Relaxed surfaces of ZrNb3C (Pnma)

Miller indices refer to the conventional cell with roughly a = 8.4 Å, b = 3.3 Å, c = 11.3 Å. A slab's termination, or an adsorbate's site, needn't be the most stable one. Unless it was free, the lattice is the bulk crystal's, which may come from another functional.

A (101) slab (8 C, 24 Nb and 8 Zr atoms), relaxed in r2SCAN:
40
Lattice="3.324 0 0 0 14.2694 0 0 0 27.8185" pbc="T T F"
Nb 0.831 6.065 7.6
Nb 0.831 13.803 8.063
Zr 0.831 3.328 8.319
Zr 0.831 9.794 8.563
C 2.493 5.086 8.882
Nb 2.493 7.543 9.233
Nb 2.493 12.231 9.457
Nb 2.493 0.864 9.608
Nb 0.831 5.665 10.406
C 2.493 9.765 10.404
C 0.831 13.634 10.462
Nb 2.493 3.625 10.812
Nb 0.831 8.333 11.327
Nb 0.831 11.25 11.272
Nb 0.831 1.591 11.686
C 0.831 4.081 12.431
Zr 2.493 13.584 12.474
Zr 2.493 6.004 12.966
Nb 2.493 9.783 12.954
Nb 2.493 2.766 13.549
Nb 0.831 11.504 14.27
Nb 0.831 4.486 14.865
Zr 0.831 8.265 14.853
Zr 0.831 0.685 15.345
C 2.493 10.189 15.387
Nb 2.493 12.678 16.132
Nb 2.493 3.019 16.547
Nb 2.493 5.937 16.491
Nb 0.831 10.644 17.006
C 2.493 0.635 17.356
C 0.831 4.505 17.415
Nb 2.493 8.605 17.412
Nb 0.831 13.406 18.211
Nb 0.831 2.038 18.362
Nb 0.831 6.726 18.585
C 0.831 9.183 18.936
Zr 2.493 4.476 19.255
Zr 2.493 10.942 19.5
Nb 2.493 0.466 19.755
Nb 2.493 8.205 20.219

A (101) slab with CNbZr beyond the crystal's formula (16 C, 46 Nb and 16 Zr atoms), relaxed in r2SCAN:
78
Lattice="3.324 0 0 0 28.5388 0 0 0 27.8185" pbc="T T F"
Nb 0.831 6.081 7.642
Nb 0.831 13.815 8.065
Nb 0.831 28.132 8.088
Zr 0.831 17.578 8.273
Zr 0.831 3.355 8.37
Zr 0.831 9.796 8.578
Zr 0.831 24.145 8.581
C 2.493 18.989 8.819
C 2.493 5.109 8.933
Nb 2.493 21.897 9.16
Nb 2.493 7.555 9.265
Nb 2.493 12.224 9.466
Nb 2.493 26.541 9.456
Nb 2.493 0.902 9.65
Nb 2.493 15.11 9.632
Nb 0.831 19.883 10.066
C 2.493 9.773 10.43
C 2.493 24.001 10.368
Nb 0.831 5.686 10.46
C 0.831 13.623 10.474
C 0.831 27.928 10.481
Nb 2.493 17.887 10.836
Nb 2.493 3.653 10.867
Nb 0.831 22.578 11.249
Nb 0.831 8.337 11.348
Nb 0.831 11.253 11.29
Nb 0.831 25.512 11.259
Nb 0.831 1.61 11.73
Nb 0.831 15.867 11.685
C 0.831 4.113 12.483
Zr 2.493 13.586 12.472
C 0.831 18.323 12.455
Zr 2.493 27.852 12.484
Zr 2.493 20.236 12.805
Nb 2.493 24.025 12.9
Zr 2.493 6.049 13.041
Nb 2.493 9.75 12.989
Nb 2.493 17.039 13.546
Nb 2.493 2.794 13.588
Nb 0.831 25.745 14.23
Nb 0.831 11.5 14.272
Nb 0.831 18.789 14.829
Zr 0.831 22.49 14.777
Nb 0.831 4.514 14.918
Zr 0.831 8.302 15.013
Zr 0.831 0.687 15.335
Zr 0.831 14.953 15.346
C 2.493 24.426 15.335
C 2.493 10.216 15.364
Nb 2.493 12.672 16.134
Nb 2.493 26.929 16.089
Nb 2.493 17.286 16.529
Nb 2.493 20.202 16.47
Nb 2.493 3.027 16.559
Nb 2.493 5.96 16.569
Nb 0.831 10.652 16.982
Nb 0.831 24.886 16.951
C 2.493 0.611 17.338
C 2.493 14.916 17.345
C 0.831 18.766 17.389
Nb 2.493 22.853 17.359
C 0.831 4.537 17.451
Nb 2.493 8.656 17.752
Nb 0.831 13.429 18.187
Nb 0.831 27.637 18.169
Nb 0.831 1.998 18.363
Nb 0.831 16.315 18.352
Nb 0.831 20.983 18.553
Nb 0.831 6.642 18.659
C 0.831 23.43 18.886
C 0.831 9.549 19
Zr 2.493 4.394 19.237
Zr 2.493 18.743 19.24
Zr 2.493 25.184 19.448
Zr 2.493 10.961 19.546
Nb 2.493 0.407 19.73
Nb 2.493 14.724 19.753
Nb 2.493 22.458 20.176

A (101) slab with CNbZr beyond the crystal's formula (8 C, 22 Nb and 8 Zr atoms), relaxed in r2SCAN:
38
Lattice="3.324 0 0 0 14.2694 0 0 0 26.8586" pbc="T T F"
Nb 0.831 13.892 7.61
Zr 0.831 3.381 7.853
Zr 0.831 9.875 8.105
C 2.493 4.789 8.419
Nb 2.493 7.624 8.699
Nb 2.493 12.274 8.976
Nb 2.493 0.893 9.192
Nb 0.831 5.635 9.69
C 2.493 9.734 9.895
C 0.831 13.655 10.008
Nb 2.493 3.643 10.422
Nb 0.831 8.314 10.777
Nb 0.831 11.245 10.782
Nb 0.831 1.615 11.259
C 0.831 4.104 12.033
Zr 2.493 13.586 11.998
Zr 2.493 6.015 12.422
Nb 2.493 9.725 12.442
Nb 2.493 2.799 13.116
Nb 0.831 11.47 13.743
Nb 0.831 4.544 14.417
Zr 0.831 8.254 14.437
C 2.493 10.166 14.825
Zr 0.831 0.683 14.861
Nb 2.493 12.655 15.599
Nb 2.493 3.024 16.076
Nb 2.493 5.955 16.081
Nb 0.831 10.626 16.437
C 2.493 0.615 16.851
C 0.831 4.535 16.963
Nb 2.493 8.634 17.169
Nb 0.831 13.376 17.666
Nb 0.831 1.995 17.882
Nb 0.831 6.646 18.16
C 0.831 9.48 18.439
Zr 2.493 4.394 18.753
Zr 2.493 10.888 19.005
Nb 2.493 0.377 19.249

A (101) slab with Nb2Zr2 beyond the crystal's formula (14 C, 44 Nb and 16 Zr atoms), relaxed in r2SCAN:
74
Lattice="6.6481 0 0 0 14.2694 0 0 0 26.8586" pbc="T T F"
Nb 0.833 13.789 7.615
Nb 4.155 13.794 7.615
Zr 0.715 3.184 7.912
Zr 4.274 3.184 7.909
Zr 0.83 9.836 8.151
Zr 4.157 9.836 8.155
C 5.818 4.754 8.379
Nb 5.818 7.548 8.73
Nb 2.492 7.637 8.764
Nb 2.494 12.224 9.014
Nb 5.817 12.219 9.002
Nb 2.493 0.856 9.157
Nb 5.819 0.858 9.174
Nb 0.833 5.633 9.657
Nb 4.154 5.631 9.652
C 5.818 9.706 9.941
C 2.492 9.735 9.975
C 0.834 13.63 10.012
C 4.153 13.633 10.011
Nb 2.496 3.643 10.33
Nb 5.818 3.647 10.418
Nb 0.829 8.297 10.825
Nb 4.157 8.298 10.825
Nb 0.828 11.228 10.825
Nb 4.158 11.229 10.83
Nb 0.837 1.61 11.225
Nb 4.151 1.61 11.225
C 0.839 4.1 11.998
C 4.149 4.102 11.995
Zr 2.493 13.584 12.01
Zr 5.817 13.582 12.03
Zr 2.491 6.014 12.394
Zr 5.819 6.019 12.397
Nb 2.493 9.715 12.485
Nb 5.817 9.72 12.48
Nb 2.493 2.804 13.076
Nb 5.817 2.796 13.082
Nb 0.831 11.474 13.777
Nb 4.155 11.465 13.783
Nb 0.831 4.55 14.379
Nb 4.155 4.554 14.374
Zr 0.829 8.25 14.461
Zr 4.157 8.256 14.464
Zr 0.831 0.687 14.828
Zr 4.155 0.685 14.848
C 2.499 10.168 14.863
C 5.809 10.169 14.861
Nb 2.497 12.659 15.634
Nb 5.811 12.659 15.634
Nb 2.49 3.04 16.029
Nb 5.82 3.041 16.033
Nb 2.491 5.971 16.034
Nb 5.819 5.972 16.034
Nb 0.83 10.623 16.44
Nb 4.152 10.626 16.529
C 2.495 0.637 16.847
C 5.814 0.639 16.846
C 4.156 4.535 16.884
C 0.83 4.563 16.918
Nb 2.494 8.639 17.207
Nb 5.815 8.637 17.201
Nb 0.829 13.411 17.684
Nb 4.155 13.413 17.701
Nb 4.154 2.045 17.845
Nb 0.831 2.051 17.857
Nb 4.156 6.632 18.094
Nb 0.83 6.722 18.128
C 0.83 9.515 18.48
Zr 2.491 4.433 18.703
Zr 5.819 4.434 18.708
Zr 2.374 11.086 18.949
Zr 5.933 11.085 18.947
Nb 2.493 0.475 19.244
Nb 5.815 0.481 19.243

A (101) slab with Nb2Zr6 beyond the crystal's formula (18 C, 56 Nb and 24 Zr atoms), relaxed in r2SCAN:
98
Lattice="3.324 0 0 0 28.5388 0 0 0 31.7729" pbc="T T F"
C 0.831 27.683 7.888
Zr 2.493 0.779 8.094
Zr 2.493 22.935 8.143
Zr 2.493 8.662 8.157
Nb 2.493 4.587 8.277
Nb 2.493 18.837 8.255
Zr 2.493 15.364 8.357
Nb 2.493 26.355 8.383
Nb 2.493 11.728 8.605
Nb 0.831 20.617 9.324
Nb 0.831 6.385 9.371
Nb 0.831 13.579 9.837
Zr 0.831 3.154 10.115
Zr 0.831 17.406 10.141
Nb 0.831 28.005 10.106
Zr 0.831 24.253 10.43
C 2.493 5.085 10.52
Zr 0.831 9.923 10.5
C 2.493 19.356 10.502
Nb 2.493 21.872 11.192
Nb 2.493 7.578 11.294
Nb 2.493 15.061 11.546
Nb 2.493 12.249 11.565
Nb 2.493 26.534 11.622
Nb 2.493 0.889 11.726
Nb 0.831 5.59 12.184
Nb 0.831 19.87 12.161
C 2.493 24.082 12.407
C 2.493 9.821 12.495
C 0.831 13.636 12.597
C 0.831 27.917 12.633
Nb 2.493 3.61 12.704
Nb 2.493 17.878 12.681
Nb 0.831 8.379 13.348
Nb 0.831 22.621 13.261
Nb 0.831 11.256 13.404
Nb 0.831 25.495 13.39
Nb 0.831 15.889 13.618
Nb 0.831 1.613 13.758
C 0.831 4.163 14.326
C 0.831 18.398 14.295
Zr 2.493 13.6 14.511
Zr 2.493 27.836 14.545
Zr 2.493 6.063 14.798
Zr 2.493 20.305 14.785
Nb 2.493 9.712 15.046
Nb 2.493 23.915 14.993
Nb 2.493 17.088 15.435
Nb 2.493 2.895 15.478
Nb 0.831 11.451 16.338
Nb 0.831 25.644 16.295
Nb 0.831 18.826 16.727
Nb 0.831 4.623 16.78
Zr 0.831 8.234 16.988
Zr 0.831 22.476 16.975
Zr 0.831 0.703 17.228
Zr 0.831 14.939 17.262
C 2.493 24.376 17.447
C 2.493 10.14 17.478
Nb 2.493 26.926 18.015
Nb 2.493 12.65 18.155
Nb 2.493 3.044 18.383
Nb 2.493 17.283 18.369
Nb 2.493 20.16 18.425
Nb 2.493 5.918 18.512
C 2.493 0.622 19.14
Nb 0.831 10.661 19.092
Nb 0.831 24.929 19.069
C 2.493 14.903 19.176
C 0.831 18.718 19.278
C 0.831 4.456 19.365
Nb 2.493 8.668 19.612
Nb 2.493 22.949 19.589
Nb 0.831 27.65 20.047
Nb 0.831 2.005 20.151
Nb 0.831 13.478 20.227
Nb 0.831 16.29 20.208
Nb 0.831 20.96 20.479
Nb 0.831 6.667 20.58
Zr 2.493 4.286 21.343
C 0.831 9.183 21.271
Zr 2.493 18.616 21.273
C 0.831 23.453 21.253
Zr 2.493 11.133 21.632
Nb 2.493 0.534 21.667
Zr 2.493 25.385 21.658
Nb 2.493 14.96 21.936
Nb 2.493 7.922 22.449
Nb 2.493 22.154 22.402
Nb 0.831 16.811 23.168
Nb 0.831 2.184 23.39
Zr 0.831 13.175 23.416
Nb 0.831 9.702 23.518
Nb 0.831 23.952 23.496
Zr 0.831 5.603 23.63
Zr 0.831 19.877 23.616
Zr 0.831 27.76 23.679
C 2.493 0.856 23.885

A (101) slab with C2Zr2 beyond the crystal's formula (16 C, 42 Nb and 16 Zr atoms), relaxed in r2SCAN:
74
Lattice="3.324 0 0 0 28.5388 0 0 0 26.8586" pbc="T T F"
Nb 0.831 28.158 7.601
Zr 0.831 18.02 7.72
Zr 0.831 3.414 7.854
Zr 0.831 24.113 8.112
Zr 0.831 9.913 8.223
C 2.493 4.823 8.424
C 2.493 19.268 8.48
Nb 2.493 7.639 8.688
Nb 2.493 21.849 8.728
Nb 2.493 12.665 8.945
Nb 2.493 26.543 8.965
Nb 2.493 0.904 9.176
Nb 2.493 15.085 9.276
Nb 0.831 5.665 9.698
Nb 0.831 19.866 9.848
C 2.493 23.973 9.904
C 2.493 9.581 10.01
C 0.831 27.93 9.993
C 0.831 13.651 10.286
Nb 2.493 17.744 10.289
Nb 2.493 3.655 10.417
Nb 0.831 11.29 10.668
Nb 0.831 22.583 10.799
Nb 0.831 25.515 10.77
Nb 0.831 8.286 10.884
Nb 0.831 1.619 11.24
Nb 0.831 15.828 11.337
C 0.831 18.396 11.919
C 0.831 4.073 12.035
Zr 2.493 27.861 11.982
Zr 2.493 13.514 12.076
Zr 2.493 5.989 12.446
Nb 2.493 9.821 12.437
Zr 2.493 20.269 12.45
Nb 2.493 24.026 12.444
Nb 2.493 2.77 13.111
Nb 2.493 17.102 13.069
Nb 0.831 25.768 13.748
Nb 0.831 11.437 13.79
Nb 0.831 4.513 14.414
Zr 0.831 8.269 14.409
Nb 0.831 18.718 14.422
Zr 0.831 22.55 14.413
Zr 0.831 15.025 14.783
C 2.493 24.466 14.823
Zr 0.831 0.677 14.876
C 2.493 10.143 14.94
Nb 2.493 12.711 15.521
Nb 2.493 26.92 15.619
Nb 2.493 20.253 15.975
Nb 2.493 3.024 16.088
Nb 2.493 5.956 16.06
Nb 2.493 17.249 16.191
Nb 0.831 24.884 16.442
Nb 0.831 10.795 16.57
C 2.493 14.888 16.573
C 0.831 18.958 16.849
C 2.493 0.609 16.866
C 0.831 4.565 16.954
Nb 2.493 8.673 17.01
Nb 2.493 22.874 17.161
Nb 0.831 13.454 17.582
Nb 0.831 27.635 17.682
Nb 0.831 1.996 17.893
Nb 0.831 15.874 17.913
Nb 0.831 6.69 18.131
Nb 0.831 20.9 18.171
C 0.831 9.27 18.378
C 0.831 23.716 18.435
Zr 2.493 18.625 18.636
Zr 2.493 4.425 18.747
Zr 2.493 25.124 19.005
Zr 2.493 10.519 19.139
Nb 2.493 0.381 19.257

A (101) slab with Nb2 beyond the crystal's formula (14 C, 44 Nb and 14 Zr atoms), relaxed in r2SCAN:
72
Lattice="3.324 0 0 0 28.5388 0 0 0 27.8185" pbc="T T F"
Nb 0.831 6.104 7.658
Nb 0.831 28.083 8.069
Zr 0.831 3.374 8.354
Zr 0.831 24.04 8.653
Zr 0.831 9.845 8.752
C 2.493 5.13 8.935
Nb 2.493 7.582 9.31
Nb 2.493 21.784 9.405
Nb 2.493 26.509 9.449
Nb 2.493 12.474 9.521
Nb 2.493 0.88 9.614
Nb 2.493 14.877 9.731
Nb 0.831 19.761 10.133
Nb 0.831 5.684 10.469
C 2.493 24.026 10.462
C 0.831 27.914 10.466
C 2.493 9.637 10.612
Nb 2.493 17.739 10.639
Nb 2.493 3.644 10.845
C 0.831 13.547 10.829
Nb 0.831 11.244 11.316
Nb 0.831 22.585 11.344
Nb 0.831 25.529 11.273
Nb 0.831 8.298 11.482
Nb 0.831 1.599 11.694
Nb 0.831 15.82 11.653
C 0.831 18.387 12.262
C 0.831 4.081 12.459
Zr 2.493 27.857 12.47
Zr 2.493 13.516 12.607
Zr 2.493 20.212 12.672
Nb 2.493 24.073 12.944
Zr 2.493 6.017 13.051
Nb 2.493 9.773 13.084
Nb 2.493 17.104 13.397
Nb 2.493 2.756 13.554
Nb 0.831 25.783 14.264
Nb 0.831 11.435 14.422
Nb 0.831 18.766 14.734
Zr 0.831 22.522 14.768
Nb 0.831 4.466 14.875
Zr 0.831 8.327 15.147
Zr 0.831 15.023 15.211
Zr 0.831 0.682 15.349
C 2.493 24.458 15.359
C 2.493 10.152 15.556
Nb 2.493 26.94 16.124
Nb 2.493 12.719 16.166
Nb 2.493 20.241 16.336
Nb 2.493 3.01 16.545
Nb 2.493 5.954 16.474
Nb 2.493 17.295 16.503
C 2.493 14.992 16.989
Nb 0.831 24.895 16.973
Nb 0.831 10.8 17.18
C 0.831 18.902 17.207
Nb 2.493 22.854 17.35
C 2.493 0.624 17.353
C 0.831 4.513 17.357
Nb 2.493 8.777 17.686
Nb 0.831 13.662 18.088
Nb 0.831 27.659 18.204
Nb 0.831 16.065 18.298
Nb 0.831 2.029 18.369
Nb 0.831 6.755 18.413
Nb 0.831 20.957 18.509
C 0.831 23.409 18.884
Zr 2.493 18.694 19.066
Zr 2.493 4.499 19.165
Zr 2.493 25.165 19.465
Nb 2.493 0.455 19.75
Nb 2.493 22.435 20.16

A (101) slab with Nb2Zr2 beyond the crystal's formula (8 C, 26 Nb and 10 Zr atoms), relaxed in r2SCAN:
44
Lattice="3.324 0 0 0 14.2694 0 0 0 30.7833" pbc="T T F"
Zr 2.493 1.44 7.844
Nb 2.493 4.455 7.887
Nb 0.831 6.202 8.958
Nb 0.831 13.927 9.268
Zr 0.831 3.105 9.863
Zr 0.831 9.865 10.04
C 2.493 5.029 10.165
Nb 2.493 7.573 10.733
Nb 2.493 12.305 10.895
Nb 2.493 0.788 11.134
Nb 0.831 5.603 11.777
C 2.493 9.786 11.896
C 0.831 13.591 12.122
Nb 2.493 3.6 12.313
Nb 0.831 11.275 12.738
Nb 0.831 8.35 12.806
Nb 0.831 1.584 13.198
C 0.831 4.113 13.912
Zr 2.493 13.554 14.011
Zr 2.493 6.018 14.388
Nb 2.493 9.759 14.439
Nb 2.493 2.808 15.033
Nb 0.831 11.462 15.75
Nb 0.831 4.51 16.344
Zr 0.831 8.251 16.396
Zr 0.831 0.715 16.773
C 2.493 10.156 16.871
Nb 2.493 12.686 17.586
Nb 2.493 2.995 18.045
Nb 2.493 5.919 17.978
Nb 0.831 10.669 18.47
C 2.493 0.678 18.661
C 0.831 4.484 18.887
Nb 2.493 8.666 19.007
Nb 0.831 13.481 19.649
Nb 0.831 1.965 19.889
Nb 0.831 6.697 20.05
C 0.831 9.241 20.618
Zr 2.493 4.405 20.744
Zr 2.493 11.164 20.92
Nb 2.493 0.342 21.515
Nb 2.493 8.068 21.825
Nb 0.831 9.814 22.896
Zr 0.831 12.829 22.939

A (101) slab with C2Nb2Zr2 beyond the crystal's formula (8 C, 20 Nb and 8 Zr atoms), relaxed in r2SCAN:
36
Lattice="3.324 0 0 0 14.2694 0 0 0 26.5151" pbc="T T F"
Zr 0.831 3.768 7.547
Zr 0.831 9.877 8.073
C 2.493 5.026 8.301
Nb 2.493 7.588 8.573
Nb 2.493 12.652 8.774
Nb 2.493 0.808 9.097
Nb 0.831 5.612 9.674
C 2.493 9.561 9.853
Nb 2.493 3.479 10.098
C 0.831 13.644 10.112
Nb 0.831 11.287 10.502
Nb 0.831 8.29 10.738
Nb 0.831 1.558 11.147
C 0.831 4.107 11.73
Zr 2.493 13.516 11.902
Zr 2.493 5.988 12.285
Nb 2.493 9.84 12.283
Nb 2.493 2.817 12.882
Nb 0.831 11.453 13.633
Nb 0.831 4.43 14.232
Zr 0.831 8.282 14.23
Zr 0.831 0.754 14.613
C 2.493 10.163 14.785
Nb 2.493 12.711 15.368
Nb 2.493 5.979 15.777
Nb 2.493 2.983 16.013
C 2.493 0.626 16.403
Nb 0.831 10.791 16.417
C 0.831 4.709 16.662
Nb 2.493 8.657 16.841
Nb 0.831 13.461 17.418
Nb 0.831 1.617 17.741
Nb 0.831 6.681 17.942
C 0.831 9.243 18.214
Zr 2.493 4.392 18.443
Zr 2.493 10.502 18.969

A (101) slab with Nb2Zr6 beyond the crystal's formula (18 C, 56 Nb and 24 Zr atoms), relaxed in r2SCAN:
98
Lattice="6.6481 0 0 0 14.2694 0 0 0 31.7729" pbc="T T F"
C 4.155 13.396 7.864
Zr 2.611 0.872 8.222
Zr 5.699 0.872 8.222
Zr 2.498 8.657 8.158
Zr 5.812 8.658 8.158
Nb 2.497 4.569 8.269
Nb 5.813 4.571 8.269
Nb 2.609 11.98 8.474
Nb 5.7 11.98 8.473
Nb 0.831 6.354 9.338
Nb 4.155 6.354 9.343
Nb 0.831 13.605 9.845
Zr 0.831 3.122 10.096
Zr 4.155 3.121 10.13
Nb 4.155 13.672 10.108
Zr 0.831 9.987 10.43
C 2.49 5.075 10.508
C 5.82 5.075 10.507
Zr 4.155 9.982 10.463
Nb 2.49 7.604 11.223
Nb 5.819 7.605 11.222
Nb 2.474 12.261 11.619
Nb 5.836 12.261 11.62
Nb 2.463 0.835 11.654
Nb 5.846 0.835 11.654
Nb 0.83 5.598 12.162
Nb 4.155 5.597 12.163
C 2.494 9.826 12.44
C 5.817 9.827 12.44
C 4.155 13.647 12.63
Nb 2.488 3.607 12.683
Nb 5.822 3.608 12.684
C 0.831 13.637 12.667
Nb 0.831 8.368 13.285
Nb 4.155 8.365 13.286
Nb 0.831 11.237 13.413
Nb 4.155 11.232 13.412
Nb 0.831 1.61 13.697
Nb 4.155 1.632 13.692
C 0.832 4.146 14.303
C 4.154 4.154 14.298
Zr 2.496 13.581 14.539
Zr 5.814 13.582 14.542
Zr 2.494 6.055 14.78
Zr 5.816 6.054 14.782
Nb 2.493 9.662 15.019
Nb 5.816 9.663 15.024
Nb 2.497 2.868 15.453
Nb 5.813 2.869 15.454
Nb 0.835 11.401 16.319
Nb 4.151 11.402 16.32
Nb 0.832 4.606 16.749
Nb 4.155 4.607 16.753
Zr 0.832 8.216 16.991
Zr 4.155 8.215 16.993
Zr 0.834 0.687 17.231
Zr 4.152 0.688 17.234
C 2.494 10.116 17.475
C 5.816 10.124 17.47
Nb 2.493 12.637 18.081
Nb 5.817 12.66 18.076
Nb 2.493 3.037 18.361
Nb 5.817 3.032 18.36
Nb 2.494 5.905 18.487
Nb 5.817 5.901 18.488
C 2.493 0.623 19.143
C 5.817 0.632 19.106
Nb 0.826 10.662 19.089
Nb 4.16 10.662 19.09
C 0.832 4.443 19.333
C 4.154 4.444 19.333
Nb 2.493 8.673 19.609
Nb 5.818 8.671 19.611
Nb 0.802 13.434 20.119
Nb 4.185 13.434 20.119
Nb 0.812 2.009 20.153
Nb 4.174 2.009 20.154
Nb 4.158 6.665 20.55
Nb 0.829 6.665 20.551
Zr 2.493 4.287 21.309
Zr 5.817 4.282 21.343
C 0.828 9.195 21.266
C 4.158 9.195 21.265
Zr 2.493 11.148 21.643
Nb 2.493 0.597 21.665
Zr 5.817 11.148 21.677
Nb 5.817 0.664 21.928
Nb 2.493 7.916 22.43
Nb 5.817 7.915 22.435
Nb 0.948 2.289 23.3
Nb 4.039 2.289 23.299
Nb 0.835 9.699 23.504
Nb 4.151 9.701 23.504
Zr 0.836 5.611 23.615
Zr 4.15 5.612 23.615
Zr 0.95 13.397 23.551
Zr 4.037 13.398 23.551
C 2.493 0.873 23.909
